Relaxed structures from a DFT study of these cases:
- an O vacancy with added H near the interface of amorphous HfO2 on amorphous InGaZnO4
- an O vacancy near the interface of amorphous HfO2 on amorphous InGaZnO4

They can include metastable forms and reference structures, such as a clean host or a free molecule. Learned potentials proposed many of the starting structures, and made any amorphous part.

A periodic cell (Ga20HHf40In20O159Zn20, charge +3), relaxed in r2SCAN:
260
Lattice="11 0 0 0 11 0 0 0 26.3517" pbc="T T T"
O 5.987 8.444 0.052
In 1.555 9.526 0.157
O 4.31 5.825 0.447
O 5.276 0.115 0.469
O 3.291 8.4 0.633
O 10.24 5.489 0.717
Ga 0.8 4.27 0.785
Zn 5.223 2.054 1.054
In 9.006 2.46 1.097
O 0.139 8.021 1.074
O 7.677 9.828 1.45
Zn 6.974 7.646 1.59
O 7.148 5.503 1.738
In 4.742 9.624 1.799
O 1.79 5.487 1.903
In 9.714 9.633 1.878
O 0.757 10.354 1.945
In 1.91 1.116 2.048
O 6.86 2.488 2.106
Zn 7.241 0.545 2.179
O 0.952 2.994 2.195
O 3.749 2.192 2.309
Ga 8.971 5.617 2.261
In 3.626 6.624 2.314
O 8.782 7.532 2.277
Ga 0.683 6.895 2.444
O 9.197 0.952 2.736
O 9.232 3.801 2.783
O 5.34 7.835 2.763
Zn 2.899 3.804 2.942
Zn 6.228 4.171 2.915
O 3.221 10.51 2.921
O 2.007 7.898 3.151
O 4.523 4.881 3.435
O 5.864 10.916 3.45
O 10.479 6.051 3.588
Ga 1.634 9.668 3.631
Zn 4.243 0.964 3.828
In 0.117 3.996 3.91
O 10.322 9.34 3.944
Zn 8.298 2.477 4.064
O 1.236 0.673 4.175
O 7.707 6.036 4.532
In 9.147 7.66 4.547
In 10.209 0.389 4.654
O 2.011 4.144 4.653
In 5.826 7.232 4.738
O 3.717 6.857 4.908
Ga 6.841 10.423 4.911
O 6.754 3.311 4.965
O 7.31 8.698 4.981
O 10.168 2.705 5.233
O 8.187 0.703 5.312
O 3.731 1.797 5.467
O 2.079 9.46 5.477
In 3.71 4.842 5.579
Ga 7.287 4.838 5.872
Zn 5.426 2.196 6.132
Ga 3.027 8.021 6.121
In 2.034 0.646 6.169
O 5.67 5.636 6.302
O 5.969 0.112 6.389
O 9.938 7.545 6.496
O 10.974 10.764 6.545
O 4.782 8.473 6.73
Zn 0.423 8.814 6.808
Ga 10.625 3.076 7
Ga 7.745 0.987 7.161
O 0.093 4.792 7.428
O 8.36 4.881 7.376
O 1.859 7.431 7.396
Ga 4.884 10.132 7.522
O 3.334 4.515 7.603
Ga 9.769 6.112 7.589
O 0.998 1.949 7.656
O 6.483 2.288 7.724
Zn 5.572 6.962 7.744
O 9.203 2.172 7.819
O 3.159 10.732 7.761
Zn 1.775 5.611 8.08
O 8.478 10.604 8.123
In 10.418 0.407 8.499
O 7.236 7.238 8.688
O 0.617 9.543 8.851
In 7.809 3.484 8.953
O 5.77 10.401 9.093
Zn 2.022 2.274 9.215
Ga 4.213 4.52 9.3
O 4.563 6.425 9.294
O 10.287 6.669 9.331
In 7.599 9.158 9.259
Ga 2.397 9.979 9.3
Zn 5.513 1.393 9.475
O 3.942 2.658 9.574
O 3.681 8.882 10.013
O 6.119 4.444 10.088
O 2.444 5.383 10.137
Ga 10.921 8.321 10.06
O 2.162 0.449 10.334
O 7.202 1.94 10.292
O 10.108 0.942 10.476
O 9.087 3.943 10.569
In 6.373 6.572 10.566
Ga 3.204 7.121 10.57
O 9.309 9.03 10.613
Ga 9.684 5.667 10.77
O 1.347 2.748 11.001
O 1.426 7.91 11.059
O 6.552 8.753 11.104
Ga 4.982 9.83 11.079
In 8.303 0.603 11.372
O 5.096 0.659 11.357
Zn 0.661 0.557 11.607
In 3.407 1.81 11.592
O 8.227 6.382 11.618
Zn 6.757 3.282 11.739
Ga 1.759 4.406 11.663
O 0.034 5.184 11.921
O 4.607 6.699 11.925
O 3.54 3.878 12.167
In 9.917 3.177 12.394
In 8.602 8.404 12.534
O 0.295 9.934 12.63
O 4.299 9.365 12.758
O 7.931 2.123 12.92
Ga 4.537 5.162 12.905
Ga 1.082 8.297 12.923
O 8.147 10.472 13.073
O 10.77 1.524 13.256
O 6.235 4.445 13.26
O 10.424 7.455 13.347
O 2.646 0.999 13.351
O 2.059 6.639 13.379
Zn 5.565 8.2 13.486
O 1.214 3.885 13.614
Zn 7.821 5.726 13.663
O 7.256 7.545 13.815
O 9.427 4.536 14.002
Zn 10.194 10.687 13.966
Hf 0.247 5.709 14.092
Zn 3.344 10.31 14.053
Hf 1.414 2.101 14.467
Hf 7.42 0.961 14.635
O 1.948 8.814 14.66
O 4.283 5.424 14.755
O 5.646 2.246 15.162
Hf 3.062 7.083 15.175
O 4.788 8.148 15.349
Hf 5.688 4.197 15.478
O 8.917 10.867 15.471
O 0.59 0.284 15.614
O 7.368 5.219 15.721
O 6.022 10.809 15.661
O 8.408 2.353 15.779
O 1.656 5.69 15.764
O 2.882 2.58 15.875
O 0.077 2.782 15.941
O 10.207 6.024 15.899
O 3.302 10.706 15.979
Hf 9.303 4.229 16.188
Hf 4.493 1.183 16.527
Hf 1.465 9.709 16.548
Hf 9.948 1.174 16.632
O 7.626 7.883 16.629
Hf 5.955 9.059 16.781
O 10.879 8.355 17.015
O 2.52 7.807 17.085
Hf 0.636 6.438 17.373
Hf 1.759 3.313 17.49
O 5.553 4.401 17.507
O 10.911 4.325 17.64
Hf 6.999 6.213 17.632
Hf 9.046 8.819 17.938
O 5.915 1.387 18.049
O 8.419 4.721 17.968
O 5.321 7.386 17.974
O 10.058 10.674 17.99
O 7.382 9.962 18.177
O 3.485 2.167 18.259
O 2.115 10.235 18.328
O 9.363 2.113 18.397
O 2.142 5.131 18.436
O 4.8 9.897 18.364
O 1.02 1.878 18.627
Hf 3.479 8.324 18.91
O 8.131 7.21 18.997
Hf 5.326 3.057 19.16
O 10.668 6.107 19.225
Hf 9.825 3.96 19.357
O 1.521 7.835 19.505
Hf 2.539 0.793 19.615
Hf 6.16 10.913 19.574
Hf 9.747 0.632 19.756
O 9.935 8.87 19.832
O 7.026 3.092 20.108
Hf 1.542 5.861 20.281
O 3.715 6.804 20.282
O 4.721 1.279 20.371
O 8.023 0.05 20.613
O 0.567 0.194 20.592
O 0.555 4.073 20.609
Hf 9.376 6.983 20.619
O 3.07 9.794 20.557
O 4.331 3.932 20.73
O 8.81 5.032 20.748
O 9.661 2.381 20.961
Hf 0.801 9.131 20.963
H 6.802 5.913 21.081
O 2.355 2.007 21.324
O 5.918 9.697 21.295
O 0.169 7.084 21.642
O 6.4 5.44 21.821
Hf 0.495 2.423 21.924
Hf 7.806 3.592 21.905
Hf 4.281 5.677 21.897
O 8 7.683 21.917
O 2.253 5.691 22.165
Hf 4.184 2.317 22.282
Hf 4.096 9.345 22.344
O 10.087 9.515 22.329
Hf 7.872 9.703 22.276
O 2.055 8.656 22.543
O 4.166 0.27 22.819
O 6.227 2.62 22.829
O 4.88 7.433 22.952
O 4.074 4.194 23.293
O 8.362 5.122 23.311
O 0.498 0.875 23.368
O 8.775 2.668 23.521
Hf 1.335 6.968 23.482
O 0.416 3.434 23.628
Hf 7.097 6.766 23.593
O 8.474 10.903 23.828
O 7.03 8.802 23.962
O 3.12 1.997 24.184
Hf 10.357 10.325 24.202
O 6.118 0.391 24.526
O 10.79 6.027 24.451
O 3.852 9.38 24.527
Hf 9.699 4.223 24.56
Hf 7.145 2.129 24.688
O 2.837 6.376 24.685
O 5.688 5.844 24.782
O 0.528 8.526 24.793
Hf 4.15 0.339 24.945
Hf 1.203 1.878 25.056
Hf 3.9 4.421 25.286
O 8.199 6.655 25.381
Hf 4.401 7.528 25.399
O 5.372 2.987 25.677
Hf 7.281 10.054 25.7
O 0.17 0.249 25.805
O 8.096 3.698 25.827
O 9.232 9.234 25.754
Hf 10.027 7.295 25.859
O 2.162 3.678 26.002
O 10.656 2.98 26.116
O 7.994 1.022 26.23
Zn 6.894 5.212 26.219
O 2.56 0.578 26.304

A periodic cell (Ga20HHf40In20O159Zn20, charge +3), relaxed in r2SCAN:
260
Lattice="11 0 0 0 11 0 0 0 26.3517" pbc="T T T"
O 6.002 8.463 0.068
In 1.56 9.534 0.161
O 5.277 0.128 0.472
O 4.322 5.831 0.464
O 3.3 8.41 0.648
O 10.244 5.518 0.741
Ga 0.803 4.29 0.785
Zn 5.228 2.073 1.036
In 8.99 2.49 1.088
O 0.13 8.044 1.081
O 7.696 9.853 1.448
Zn 6.978 7.662 1.608
O 7.158 5.522 1.74
In 4.744 9.64 1.806
O 1.792 5.504 1.906
In 9.721 9.649 1.893
O 0.763 10.368 1.951
In 1.915 1.13 2.056
O 6.861 2.508 2.09
Zn 7.246 0.564 2.181
O 0.962 3.01 2.196
O 3.759 2.206 2.304
Ga 8.977 5.636 2.274
In 3.626 6.641 2.317
O 8.779 7.554 2.307
Ga 0.679 6.908 2.445
O 9.194 0.981 2.746
O 9.234 3.817 2.784
O 5.342 7.852 2.774
Zn 2.902 3.82 2.933
Zn 6.229 4.186 2.903
O 3.224 10.525 2.933
O 2.003 7.91 3.156
O 4.529 4.89 3.439
O 5.872 10.932 3.451
O 10.483 6.066 3.601
Ga 1.636 9.68 3.636
Zn 4.252 0.985 3.825
In 0.12 4.006 3.909
O 10.326 9.356 3.957
Zn 8.307 2.489 4.064
O 1.238 0.686 4.182
O 7.709 6.044 4.541
In 9.148 7.673 4.558
In 10.211 0.404 4.661
O 2.014 4.15 4.651
In 5.827 7.236 4.744
O 3.717 6.86 4.911
Ga 6.843 10.43 4.913
O 6.76 3.311 4.968
O 7.308 8.705 4.993
O 10.168 2.716 5.234
O 8.19 0.705 5.322
O 3.736 1.81 5.469
O 2.081 9.468 5.483
In 3.713 4.841 5.576
Ga 7.287 4.84 5.874
Zn 5.433 2.201 6.131
Ga 3.025 8.025 6.12
In 2.039 0.657 6.171
O 5.668 5.635 6.306
O 5.968 0.115 6.393
O 9.934 7.553 6.509
O 10.978 10.77 6.551
O 4.78 8.473 6.735
Zn 0.423 8.82 6.81
Ga 10.622 3.082 7.001
Ga 7.745 0.987 7.167
O 0.089 4.798 7.433
O 8.357 4.881 7.382
O 1.859 7.436 7.398
Ga 4.883 10.133 7.523
O 3.332 4.517 7.602
Ga 9.763 6.116 7.595
O 0.998 1.958 7.655
O 6.481 2.286 7.732
Zn 5.569 6.962 7.745
O 9.204 2.174 7.822
O 3.16 10.739 7.764
Zn 1.774 5.613 8.072
O 8.476 10.608 8.135
In 10.42 0.409 8.5
O 7.235 7.234 8.688
O 0.613 9.54 8.856
In 7.808 3.482 8.956
O 5.766 10.397 9.098
Zn 2.011 2.279 9.22
Ga 4.208 4.518 9.299
O 4.563 6.422 9.297
O 10.28 6.667 9.34
In 7.598 9.153 9.26
Ga 2.393 9.98 9.295
Zn 5.51 1.393 9.479
O 3.935 2.658 9.579
O 3.672 8.877 10.008
O 6.115 4.438 10.094
O 2.446 5.378 10.142
Ga 10.917 8.319 10.065
O 2.152 0.448 10.33
O 7.202 1.932 10.293
O 10.114 0.936 10.478
O 9.079 3.938 10.578
In 6.371 6.565 10.564
Ga 3.201 7.118 10.569
O 9.304 9.027 10.618
Ga 9.678 5.662 10.776
O 1.334 2.752 11.004
O 1.42 7.895 11.064
O 6.546 8.744 11.104
Ga 4.98 9.827 11.067
In 8.31 0.597 11.371
O 5.086 0.656 11.358
Zn 0.659 0.532 11.613
In 3.396 1.807 11.589
O 8.219 6.376 11.624
Zn 6.764 3.277 11.74
Ga 1.752 4.407 11.666
O 0.028 5.179 11.926
O 4.603 6.688 11.93
O 3.521 3.866 12.189
In 9.928 3.169 12.394
In 8.592 8.393 12.535
O 0.283 9.909 12.632
O 4.29 9.35 12.741
O 7.926 2.112 12.921
Ga 4.532 5.149 12.906
Ga 1.068 8.269 12.925
O 8.136 10.462 13.07
O 2.609 0.971 13.326
O 10.747 1.496 13.253
O 6.231 4.434 13.266
O 2.049 6.605 13.382
O 10.41 7.435 13.356
Zn 5.55 8.18 13.47
O 1.176 3.855 13.624
Zn 7.816 5.721 13.673
O 7.247 7.539 13.824
O 9.41 4.524 14.005
Zn 3.312 10.282 14.02
Zn 10.183 10.663 13.969
Hf 0.234 5.689 14.105
Hf 1.39 2.064 14.464
Hf 7.412 0.945 14.621
O 1.933 8.782 14.654
O 4.276 5.397 14.76
O 5.63 2.216 15.137
Hf 3.055 7.056 15.176
O 4.781 8.12 15.337
Hf 5.683 4.169 15.466
O 8.902 10.849 15.472
O 0.565 0.26 15.613
O 7.356 5.192 15.742
O 6.014 10.782 15.654
O 8.383 2.333 15.784
O 1.652 5.66 15.774
O 2.869 2.537 15.858
O 0.051 2.746 15.948
O 10.2 6.007 15.91
O 3.283 10.677 15.94
Hf 9.289 4.211 16.196
Hf 4.499 1.123 16.49
Hf 1.455 9.687 16.54
Hf 9.916 1.149 16.644
O 7.641 7.831 16.643
Hf 5.973 9.007 16.764
O 10.88 8.33 17.021
O 2.519 7.784 17.084
Hf 0.642 6.422 17.387
Hf 1.739 3.294 17.46
O 5.513 4.355 17.503
O 10.925 4.32 17.616
Hf 7.013 6.171 17.664
O 5.904 1.387 18.036
O 8.426 4.658 17.986
O 5.333 7.358 17.964
Hf 9.053 8.785 17.957
O 10.072 10.649 17.991
O 3.45 2.146 18.236
O 7.383 9.93 18.166
O 4.809 9.876 18.322
O 2.129 10.243 18.297
O 9.284 2.085 18.426
O 2.159 5.079 18.447
O 0.978 1.907 18.653
Hf 3.497 8.302 18.906
O 8.158 7.174 18.998
Hf 5.135 3.021 19.094
O 10.698 6.076 19.244
H 7.654 2.677 19.348
Hf 9.964 3.922 19.377
O 1.536 7.822 19.499
Hf 2.526 0.743 19.64
Hf 6.152 10.885 19.557
Hf 9.794 0.584 19.776
O 9.938 8.818 19.842
O 7.015 2.967 20.028
O 4.669 1.244 20.331
Hf 1.596 5.873 20.299
O 3.738 6.774 20.256
O 3.104 9.768 20.533
O 8.027 0.048 20.577
O 0.628 0.126 20.575
Hf 9.341 6.913 20.646
O 4.405 3.908 20.733
O 0.605 4.099 20.669
O 8.81 4.941 20.661
O 9.79 2.313 20.904
Hf 0.78 9.085 20.978
O 2.36 2.012 21.313
O 5.916 9.719 21.287
O 0.16 7.067 21.659
Hf 4.387 5.693 21.9
O 8.024 7.751 21.901
Hf 0.519 2.431 21.954
Hf 7.66 3.828 21.963
O 6.382 5.404 22.03
O 2.309 5.731 22.174
Hf 4.17 2.314 22.306
Hf 4.096 9.352 22.349
O 10.09 9.568 22.32
Hf 7.868 9.743 22.277
O 2.064 8.661 22.54
O 4.157 0.275 22.824
O 6.199 2.582 22.788
O 4.876 7.467 22.953
O 8.534 5.279 23.22
O 4.049 4.197 23.291
O 0.513 0.887 23.381
O 8.706 2.804 23.453
Hf 7.101 6.779 23.535
Hf 1.371 6.965 23.491
O 0.405 3.444 23.657
O 8.48 10.968 23.825
O 7.026 8.827 23.951
O 3.107 1.997 24.187
Hf 10.358 10.345 24.209
O 6.112 0.385 24.52
O 10.857 6.03 24.502
O 3.849 9.389 24.54
Hf 9.705 4.268 24.552
Hf 7.152 2.117 24.653
O 2.857 6.387 24.711
O 5.701 5.885 24.804
O 0.539 8.551 24.792
Hf 4.147 0.346 24.953
Hf 1.198 1.895 25.078
Hf 3.91 4.439 25.284
O 8.228 6.638 25.357
Hf 4.422 7.54 25.41
O 5.375 2.976 25.645
O 9.226 9.242 25.727
Hf 7.281 10.065 25.698
O 0.15 0.277 25.818
O 8.088 3.716 25.791
Hf 10.035 7.311 25.854
O 2.173 3.689 26.01
O 10.65 3.013 26.125
O 7.99 1.046 26.219
Zn 6.914 5.248 26.216
O 2.553 0.582 26.312

A periodic cell (Ga20HHf40In20O159Zn20, charge +3), relaxed in r2SCAN:
260
Lattice="11 0 0 0 11 0 0 0 26.3517" pbc="T T T"
O 5.998 8.474 0.065
In 1.557 9.543 0.162
O 5.28 0.134 0.472
O 4.319 5.84 0.469
O 10.245 5.529 0.745
O 3.296 8.419 0.651
Ga 0.803 4.298 0.785
Zn 5.23 2.079 1.029
In 8.989 2.497 1.085
O 0.123 8.055 1.081
O 7.697 9.861 1.445
Zn 6.976 7.663 1.599
O 7.159 5.524 1.734
In 4.745 9.646 1.806
O 1.79 5.51 1.907
In 9.72 9.656 1.896
O 0.762 10.375 1.954
In 1.917 1.135 2.058
O 6.863 2.514 2.085
Zn 7.246 0.571 2.181
O 0.964 3.016 2.196
O 3.763 2.211 2.303
Ga 8.975 5.643 2.276
In 3.624 6.647 2.322
O 8.774 7.56 2.31
Ga 0.674 6.914 2.442
O 9.193 0.987 2.748
O 9.235 3.822 2.784
O 5.343 7.856 2.772
Zn 2.904 3.824 2.931
Zn 6.229 4.19 2.898
O 3.226 10.53 2.934
O 1.999 7.915 3.156
O 4.53 4.893 3.438
O 5.874 10.937 3.451
O 10.482 6.071 3.602
Ga 1.637 9.685 3.637
Zn 4.254 0.99 3.825
In 0.121 4.011 3.909
O 10.325 9.361 3.959
Zn 8.309 2.492 4.063
O 1.239 0.69 4.185
O 7.709 6.044 4.54
O 2.015 4.152 4.649
In 9.147 7.676 4.56
In 10.212 0.408 4.663
In 5.828 7.236 4.741
O 3.717 6.862 4.907
Ga 6.844 10.431 4.913
O 6.762 3.311 4.967
O 7.307 8.706 4.996
O 10.17 2.719 5.234
O 8.191 0.705 5.324
O 3.737 1.813 5.47
O 2.082 9.47 5.483
In 3.714 4.842 5.576
Ga 7.288 4.84 5.873
Zn 5.436 2.201 6.13
Ga 3.025 8.025 6.118
In 2.042 0.657 6.173
O 5.668 5.635 6.304
O 5.969 0.114 6.393
O 9.932 7.554 6.512
O 10.979 10.77 6.553
O 4.779 8.47 6.736
Zn 0.423 8.819 6.81
Ga 10.623 3.082 7.002
Ga 7.746 0.986 7.169
O 0.088 4.798 7.433
O 8.357 4.879 7.381
O 1.859 7.434 7.395
Ga 4.885 10.13 7.522
O 3.333 4.519 7.603
Ga 9.761 6.115 7.596
O 0.999 1.958 7.655
O 6.481 2.285 7.731
Zn 5.566 6.958 7.747
O 9.205 2.172 7.823
O 3.162 10.737 7.765
Zn 1.773 5.612 8.072
O 8.476 10.607 8.14
In 10.422 0.408 8.501
O 7.234 7.228 8.688
O 0.614 9.536 8.858
In 7.807 3.48 8.955
O 5.766 10.391 9.099
Zn 2.007 2.28 9.224
Ga 4.205 4.516 9.302
O 4.562 6.42 9.301
O 10.279 6.662 9.343
In 7.598 9.147 9.259
Ga 2.394 9.978 9.296
Zn 5.509 1.389 9.477
O 3.934 2.656 9.578
O 3.67 8.874 10.013
O 6.114 4.434 10.098
O 2.446 5.373 10.148
Ga 10.917 8.315 10.067
O 2.152 0.447 10.33
O 7.201 1.929 10.29
O 10.117 0.933 10.479
O 9.074 3.933 10.583
In 6.371 6.56 10.566
Ga 3.2 7.113 10.574
O 9.303 9.02 10.619
Ga 9.677 5.656 10.779
O 1.335 2.751 11.009
O 1.417 7.884 11.068
O 6.546 8.736 11.104
Ga 4.981 9.822 11.069
In 8.309 0.592 11.363
O 5.087 0.651 11.357
Zn 0.662 0.526 11.614
In 3.398 1.804 11.588
O 8.219 6.369 11.629
Zn 6.77 3.277 11.74
Ga 1.752 4.405 11.677
O 0.022 5.172 11.935
O 4.604 6.683 11.936
O 3.523 3.86 12.194
In 9.926 3.163 12.4
In 8.588 8.386 12.535
O 0.283 9.897 12.627
O 4.296 9.346 12.744
O 7.928 2.106 12.916
Ga 4.537 5.142 12.91
Ga 1.065 8.256 12.928
O 8.13 10.456 13.06
O 2.612 0.964 13.323
O 10.75 1.49 13.256
O 6.237 4.43 13.273
O 2.042 6.593 13.386
O 10.406 7.428 13.369
Zn 5.549 8.167 13.471
O 1.177 3.851 13.627
Zn 7.822 5.713 13.688
O 7.247 7.53 13.829
O 9.409 4.509 14.022
Zn 3.314 10.276 14.022
Zn 10.181 10.652 13.959
Hf 0.222 5.68 14.117
Hf 1.398 2.06 14.461
Hf 7.413 0.934 14.613
O 1.936 8.773 14.653
O 4.276 5.389 14.764
O 5.634 2.208 15.136
Hf 3.053 7.046 15.177
O 4.78 8.11 15.339
Hf 5.683 4.159 15.472
O 8.899 10.83 15.458
O 0.576 0.251 15.602
O 6.017 10.775 15.652
O 8.391 2.319 15.771
O 7.361 5.176 15.764
O 1.645 5.653 15.777
O 2.878 2.535 15.854
O 10.185 5.988 15.93
O 3.285 10.669 15.941
O 0.063 2.74 15.95
Hf 9.285 4.185 16.222
Hf 4.503 1.116 16.491
Hf 1.456 9.678 16.538
Hf 9.928 1.13 16.624
O 7.638 7.821 16.644
Hf 5.973 9.003 16.76
O 10.881 8.316 17.015
O 2.521 7.778 17.086
Hf 0.642 6.414 17.393
Hf 1.744 3.293 17.455
O 5.498 4.349 17.505
O 10.926 4.317 17.619
Hf 7.003 6.17 17.67
O 5.896 1.393 18.039
O 8.39 4.595 18.032
O 5.338 7.353 17.969
Hf 9.057 8.774 17.952
O 10.084 10.633 17.974
O 3.44 2.125 18.23
O 7.391 9.925 18.162
O 4.813 9.877 18.315
O 2.128 10.235 18.295
O 9.355 2.086 18.386
O 2.166 5.073 18.445
O 0.993 1.922 18.673
Hf 3.494 8.31 18.909
O 8.172 7.148 18.991
Hf 5.099 3.026 19.109
H 7.523 3.468 19.209
O 10.713 6.063 19.253
Hf 10.01 3.898 19.396
O 1.537 7.824 19.503
Hf 6.163 10.895 19.544
Hf 2.517 0.739 19.635
Hf 9.786 0.601 19.747
O 9.936 8.807 19.837
O 6.99 3.184 19.986
O 4.71 1.275 20.345
Hf 1.609 5.872 20.303
O 3.737 6.782 20.259
O 3.112 9.777 20.53
O 0.617 0.123 20.56
O 8.026 0.064 20.568
O 4.337 3.922 20.737
O 0.64 4.088 20.682
O 8.864 4.931 20.688
Hf 9.349 6.911 20.652
O 9.812 2.306 20.895
Hf 0.773 9.089 20.979
O 2.368 1.98 21.32
O 5.918 9.727 21.28
O 0.162 7.07 21.662
Hf 4.38 5.702 21.907
O 8.026 7.758 21.898
Hf 0.53 2.412 21.957
Hf 7.652 3.867 21.962
O 6.376 5.434 22.022
O 2.308 5.744 22.183
Hf 4.171 2.325 22.311
Hf 4.098 9.363 22.348
O 10.089 9.568 22.322
Hf 7.869 9.754 22.268
O 2.063 8.671 22.537
O 4.164 0.283 22.826
O 6.207 2.588 22.765
O 4.872 7.48 22.963
O 8.514 5.293 23.239
O 4.057 4.205 23.299
O 0.523 0.88 23.385
O 8.714 2.813 23.436
Hf 7.09 6.801 23.54
Hf 1.368 6.977 23.496
O 0.414 3.438 23.655
O 8.481 10.986 23.813
O 7.026 8.847 23.944
O 3.106 2.001 24.188
Hf 10.355 10.35 24.21
O 6.112 0.395 24.518
Hf 9.713 4.262 24.54
O 10.848 6.035 24.498
O 3.843 9.398 24.542
Hf 7.164 2.119 24.637
O 2.852 6.395 24.717
O 5.697 5.894 24.807
O 0.536 8.557 24.794
Hf 4.148 0.352 24.954
Hf 1.202 1.899 25.083
Hf 3.915 4.446 25.291
O 8.214 6.668 25.368
Hf 4.413 7.548 25.414
O 5.381 2.982 25.638
O 9.223 9.252 25.721
Hf 7.28 10.074 25.697
O 0.15 0.281 25.819
O 8.094 3.719 25.779
Hf 10.03 7.317 25.853
O 2.176 3.694 26.013
O 10.651 3.022 26.123
O 7.994 1.054 26.212
Zn 6.925 5.253 26.207
O 2.554 0.59 26.315
